Relaxed surfaces of NiP (Pbca)

Miller indices refer to the conventional cell with roughly a = 4.9 Å, b = 6.9 Å, c = 6.0 Å. A slab's termination, or an adsorbate's site, needn't be the most stable one. Unless it was free, the lattice is the bulk crystal's, which may come from another functional.

A (010) slab with H added as an adsorbate (HNi32P32), relaxed in r2SCAN with the first 32 atoms held:
65
Lattice="4.8514 5.9977 0 -4.8514 5.9977 0 0 0 25.8324" pbc="T T F"
P -1.59 2.751 5.7
P -4.015 6.246 5.7
P 0.836 6.246 5.7
P -1.59 8.749 5.7
Ni 0.057 4.192 6.079
Ni -2.368 4.804 6.079
Ni 2.483 4.804 6.079
Ni 0.057 10.19 6.079
Ni -0.089 1.856 7.142
Ni -2.515 7.14 7.142
Ni 2.337 7.14 7.142
Ni -0.089 7.854 7.142
P 1.612 3.259 7.316
P -0.814 5.737 7.316
P 4.038 5.737 7.316
P 1.612 9.257 7.316
P -0.839 2.658 9.158
P -3.265 6.339 9.158
P 1.586 6.339 9.158
P -0.839 8.655 9.158
Ni -2.501 4.155 9.266
Ni 2.35 4.155 9.266
Ni -0.076 4.842 9.266
Ni -0.076 10.84 9.266
Ni 0.077 1.168 10.641
Ni 0.077 7.166 10.641
Ni -2.348 7.829 10.641
Ni 2.503 7.829 10.641
P 0.847 3.339 10.73
P -1.579 5.658 10.73
P 3.272 5.658 10.73
P 0.847 9.336 10.73
P -1.587 2.657 12.614
P -4.013 6.336 12.605
P 0.852 6.346 12.61
P -1.584 8.667 12.598
Ni 0.073 4.173 12.687
Ni -2.351 4.833 12.687
Ni 2.501 4.839 12.693
Ni 0.074 10.17 12.694
Ni -0.082 1.843 14.082
Ni -2.504 7.154 14.052
Ni 2.346 7.152 14.101
Ni -0.08 7.849 14.064
P 1.584 3.337 14.157
P 4.008 5.646 14.189
P -0.845 5.664 14.168
P 1.584 9.343 14.169
P -0.844 2.773 16.008
P -3.24 6.269 16
P 1.501 6.28 16.017
P -0.832 8.753 16.011
Ni -2.549 4.155 16.197
Ni 2.312 4.183 16.155
Ni -0.145 4.873 16.213
Ni -0.091 10.859 16.229
Ni 0.052 1.233 17.239
Ni -2.397 7.831 17.237
Ni 2.445 7.812 17.223
Ni 0.007 7.213 17.292
P 0.819 3.278 17.622
P 3.271 5.778 17.552
P -1.642 5.775 17.66
P 0.81 9.257 17.654
H 2.964 5.315 18.855

A (010) slab with H added as an adsorbate (HNi32P32), relaxed in r2SCAN with the first 32 atoms held:
65
Lattice="4.8514 5.9977 0 -4.8514 5.9977 0 0 0 25.8324" pbc="T T F"
P -1.59 2.751 5.7
P -4.015 6.246 5.7
P 0.836 6.246 5.7
P -1.59 8.749 5.7
Ni 0.057 4.192 6.079
Ni -2.368 4.804 6.079
Ni 2.483 4.804 6.079
Ni 0.057 10.19 6.079
Ni -0.089 1.856 7.142
Ni -2.515 7.14 7.142
Ni 2.337 7.14 7.142
Ni -0.089 7.854 7.142
P 1.612 3.259 7.316
P -0.814 5.737 7.316
P 4.038 5.737 7.316
P 1.612 9.257 7.316
P -0.839 2.658 9.158
P -3.265 6.339 9.158
P 1.586 6.339 9.158
P -0.839 8.655 9.158
Ni -2.501 4.155 9.266
Ni 2.35 4.155 9.266
Ni -0.076 4.842 9.266
Ni -0.076 10.84 9.266
Ni 0.077 1.168 10.641
Ni 0.077 7.166 10.641
Ni -2.348 7.829 10.641
Ni 2.503 7.829 10.641
P 0.847 3.339 10.73
P -1.579 5.658 10.73
P 3.272 5.658 10.73
P 0.847 9.336 10.73
P -1.572 2.654 12.6
P -3.998 6.341 12.608
P 0.853 6.333 12.599
P -1.582 8.658 12.599
Ni 0.084 4.167 12.705
Ni -2.339 4.838 12.698
Ni 2.508 4.834 12.699
Ni 0.08 10.168 12.687
Ni -0.068 1.845 14.076
Ni 2.349 7.146 14.073
Ni -2.493 7.155 14.072
Ni -0.079 7.836 14.063
P 1.589 9.319 14.138
P 1.598 3.34 14.181
P -0.832 5.653 14.188
P 4.018 5.658 14.184
P -0.794 2.753 16.015
P -3.228 6.276 16.034
P 1.596 6.295 16.047
P -0.824 8.75 15.984
Ni -2.499 4.145 16.101
Ni 2.339 4.162 16.198
Ni -0.077 4.887 16.234
Ni -0.091 10.863 16.217
Ni 0.076 1.216 17.263
Ni 2.491 7.838 17.259
Ni 0.011 7.267 17.377
Ni -2.335 7.823 17.381
P -1.633 5.691 17.624
P 3.261 5.78 17.64
P 0.91 9.32 17.598
P 0.84 3.272 17.657
H -1.059 8.019 18.34

A (010) slab with CH3 added as an adsorbate (CH3Ni32P32), relaxed in r2SCAN with the first 32 atoms held:
68
Lattice="4.8514 5.9977 0 -4.8514 5.9977 0 0 0 25.8324" pbc="T T F"
P -1.59 2.751 5.7
P -4.015 6.246 5.7
P 0.836 6.246 5.7
P -1.59 8.749 5.7
Ni 0.057 4.192 6.079
Ni -2.368 4.804 6.079
Ni 2.483 4.804 6.079
Ni 0.057 10.19 6.079
Ni -0.089 1.856 7.142
Ni -2.515 7.14 7.142
Ni 2.337 7.14 7.142
Ni -0.089 7.854 7.142
P 1.612 3.259 7.316
P -0.814 5.737 7.316
P 4.038 5.737 7.316
P 1.612 9.257 7.316
P -0.839 2.658 9.158
P -3.265 6.339 9.158
P 1.586 6.339 9.158
P -0.839 8.655 9.158
Ni -2.501 4.155 9.266
Ni 2.35 4.155 9.266
Ni -0.076 4.842 9.266
Ni -0.076 10.84 9.266
Ni 0.077 1.168 10.641
Ni 0.077 7.166 10.641
Ni -2.348 7.829 10.641
Ni 2.503 7.829 10.641
P 0.847 3.339 10.73
P -1.579 5.658 10.73
P 3.272 5.658 10.73
P 0.847 9.336 10.73
P -1.586 2.657 12.612
P -4.013 6.335 12.605
P 0.852 6.346 12.611
P -1.586 8.667 12.6
Ni 0.074 4.174 12.688
Ni -2.35 4.832 12.686
Ni 2.501 4.84 12.694
Ni 0.073 10.169 12.692
Ni -0.079 1.845 14.077
Ni -2.504 7.153 14.052
Ni 2.345 7.153 14.102
Ni -0.083 7.849 14.066
P 1.589 3.34 14.161
P 4.01 5.647 14.189
P -0.844 5.664 14.168
P 1.582 9.343 14.166
P -0.845 2.776 15.994
P -3.244 6.264 15.997
P 1.502 6.272 16.016
P -0.837 8.758 16.014
Ni -2.551 4.156 16.187
Ni 2.31 4.186 16.184
Ni -0.147 4.875 16.213
Ni -0.1 10.86 16.238
Ni 0.04 1.225 17.213
Ni -2.401 7.825 17.234
Ni 2.445 7.809 17.198
Ni 0.007 7.216 17.285
P 0.803 3.263 17.616
P 3.264 5.772 17.585
P -1.641 5.774 17.663
P 0.82 9.255 17.651
C 2.96 5.3 19.332
H 3.348 4.297 19.504
H 1.888 5.317 19.531
H 3.467 6.015 19.98
